Relaxed structures: SrMg2P2

A uniaxial stress strained SrMg2P2 along [0001]. Positive strain is tensile. Indices refer to the conventional cell of the ordered crystal (P-3m1). The atoms and the rest of the lattice relaxed, so that the only stress is the imposed one.

SrMg2P2 (P-3m1), relaxed in r2SCAN (VASP):
{"group": "P-3m1", "cell": {"a": 4.294, "c": 7.256}, "sites": [["Mg", "2d", "1/3", "2/3", 0.3715], ["P", "2d", "1/3", "2/3", 0.7338], ["Sr", "1a", 0, 0, 0]]}

SrMg2P2 (P-3m1), relaxed in PBEsol (VASP):
{"group": "P-3m1", "cell": {"a": 4.279, "c": 7.176}, "sites": [["Mg", "2d", "1/3", "2/3", 0.3703], ["P", "2d", "1/3", "2/3", 0.7376], ["Sr", "1a", 0, 0, 0]]}

SrMg2P2 (P-3m1), relaxed in N12-SX (VASP):
{"group": "P-3m1", "cell": {"a": 4.27, "c": 7.197}, "sites": [["Mg", "2d", "1/3", "2/3", 0.372], ["P", "2d", "1/3", "2/3", 0.735], ["Sr", "1a", 0, 0, 0]]}

SrMg2P2 (P-3m1), relaxed in LDA (SIESTA):
{"group": "P-3m1", "cell": {"a": 4.255, "c": 7.103}, "sites": [["Mg", "2d", "1/3", "2/3", 0.3696], ["P", "2d", "1/3", "2/3", 0.7395], ["Sr", "1a", 0, 0, 0]]}

SrMg2P2 (P-3m1), +0.8% uniaxial strain along [0001], relaxed in r2SCAN (VASP):
{"group": "P-3m1", "cell": {"a": 4.288, "c": 7.314}, "sites": [["Mg", "2d", "1/3", "2/3", 0.3719], ["P", "2d", "1/3", "2/3", 0.7331], ["Sr", "1a", 0, 0, 0]]}

SrMg2P2 (P-3m1), +0.8% uniaxial strain along [0001], relaxed in PBEsol (VASP):
{"group": "P-3m1", "cell": {"a": 4.272, "c": 7.234}, "sites": [["Mg", "2d", "1/3", "2/3", 0.3708], ["P", "2d", "1/3", "2/3", 0.7369], ["Sr", "1a", 0, 0, 0]]}

SrMg2P2 (P-3m1), +0.8% uniaxial strain along [0001], relaxed in N12-SX (VASP):
{"group": "P-3m1", "cell": {"a": 4.264, "c": 7.255}, "sites": [["Mg", "2d", "1/3", "2/3", 0.3726], ["P", "2d", "1/3", "2/3", 0.7343], ["Sr", "1a", 0, 0, 0]]}

SrMg2P2 (P-3m1), +0.8% uniaxial strain along [0001], relaxed in LDA (SIESTA):
{"group": "P-3m1", "cell": {"a": 4.249, "c": 7.159}, "sites": [["Mg", "2d", "1/3", "2/3", 0.3702], ["P", "2d", "1/3", "2/3", 0.7389], ["Sr", "1a", 0, 0, 0]]}

SrMg2P2 (P-3m1), +1.6% uniaxial strain along [0001], relaxed in r2SCAN (VASP):
{"group": "P-3m1", "cell": {"a": 4.282, "c": 7.372}, "sites": [["Mg", "2d", "1/3", "2/3", 0.3723], ["P", "2d", "1/3", "2/3", 0.7325], ["Sr", "1a", 0, 0, 0]]}

SrMg2P2 (P-3m1), +1.6% uniaxial strain along [0001], relaxed in PBEsol (VASP):
{"group": "P-3m1", "cell": {"a": 4.266, "c": 7.291}, "sites": [["Mg", "2d", "1/3", "2/3", 0.3713], ["P", "2d", "1/3", "2/3", 0.7363], ["Sr", "1a", 0, 0, 0]]}

SrMg2P2 (P-3m1), +1.6% uniaxial strain along [0001], relaxed in N12-SX (VASP):
{"group": "P-3m1", "cell": {"a": 4.257, "c": 7.313}, "sites": [["Mg", "2d", "1/3", "2/3", 0.3731], ["P", "2d", "1/3", "2/3", 0.7337], ["Sr", "1a", 0, 0, 0]]}

SrMg2P2 (P-3m1), +1.6% uniaxial strain along [0001], relaxed in LDA (SIESTA):
{"group": "P-3m1", "cell": {"a": 4.242, "c": 7.216}, "sites": [["Mg", "2d", "1/3", "2/3", 0.3707], ["P", "2d", "1/3", "2/3", 0.7382], ["Sr", "1a", 0, 0, 0]]}

SrMg2P2 (P-3m1), +2.4% uniaxial strain along [0001], relaxed in r2SCAN (VASP):
{"group": "P-3m1", "cell": {"a": 4.276, "c": 7.431}, "sites": [["Mg", "2d", "1/3", "2/3", 0.3726], ["P", "2d", "1/3", "2/3", 0.732], ["Sr", "1a", 0, 0, 0]]}

SrMg2P2 (P-3m1), +2.4% uniaxial strain along [0001], relaxed in PBEsol (VASP):
{"group": "P-3m1", "cell": {"a": 4.26, "c": 7.349}, "sites": [["Mg", "2d", "1/3", "2/3", 0.3717], ["P", "2d", "1/3", "2/3", 0.7357], ["Sr", "1a", 0, 0, 0]]}

SrMg2P2 (P-3m1), +2.4% uniaxial strain along [0001], relaxed in N12-SX (VASP):
{"group": "P-3m1", "cell": {"a": 4.251, "c": 7.371}, "sites": [["Mg", "2d", "1/3", "2/3", 0.3736], ["P", "2d", "1/3", "2/3", 0.7331], ["Sr", "1a", 0, 0, 0]]}

SrMg2P2 (P-3m1), +2.4% uniaxial strain along [0001], relaxed in LDA (SIESTA):
{"group": "P-3m1", "cell": {"a": 4.236, "c": 7.273}, "sites": [["Mg", "2d", "1/3", "2/3", 0.3711], ["P", "2d", "1/3", "2/3", 0.7377], ["Sr", "1a", 0, 0, 0]]}

SrMg2P2 (P-3m1), +2.4% uniaxial strain along [0001], other dimensions held, relaxed in r2SCAN (VASP):
{"group": "P-3m1", "cell": {"a": 4.294, "c": 7.431}, "sites": [["Mg", "2d", "1/3", "2/3", 0.3725], ["P", "2d", "1/3", "2/3", 0.7318], ["Sr", "1a", 0, 0, 0]]}

SrMg2P2 (P-3m1), +2.4% uniaxial strain along [0001], other dimensions held, relaxed in PBEsol (VASP):
{"group": "P-3m1", "cell": {"a": 4.278, "c": 7.349}, "sites": [["Mg", "2d", "1/3", "2/3", 0.3715], ["P", "2d", "1/3", "2/3", 0.7355], ["Sr", "1a", 0, 0, 0]]}

SrMg2P2 (P-3m1), +2.4% uniaxial strain along [0001], other dimensions held, relaxed in N12-SX (VASP):
{"group": "P-3m1", "cell": {"a": 4.27, "c": 7.371}, "sites": [["Mg", "2d", "1/3", "2/3", 0.3734], ["P", "2d", "1/3", "2/3", 0.733], ["Sr", "1a", 0, 0, 0]]}

SrMg2P2 (P-3m1), +2.4% uniaxial strain along [0001], other dimensions held, relaxed in LDA (SIESTA):
{"group": "P-3m1", "cell": {"a": 4.255, "c": 7.273}, "sites": [["Mg", "2d", "1/3", "2/3", 0.3709], ["P", "2d", "1/3", "2/3", 0.7375], ["Sr", "1a", 0, 0, 0]]}
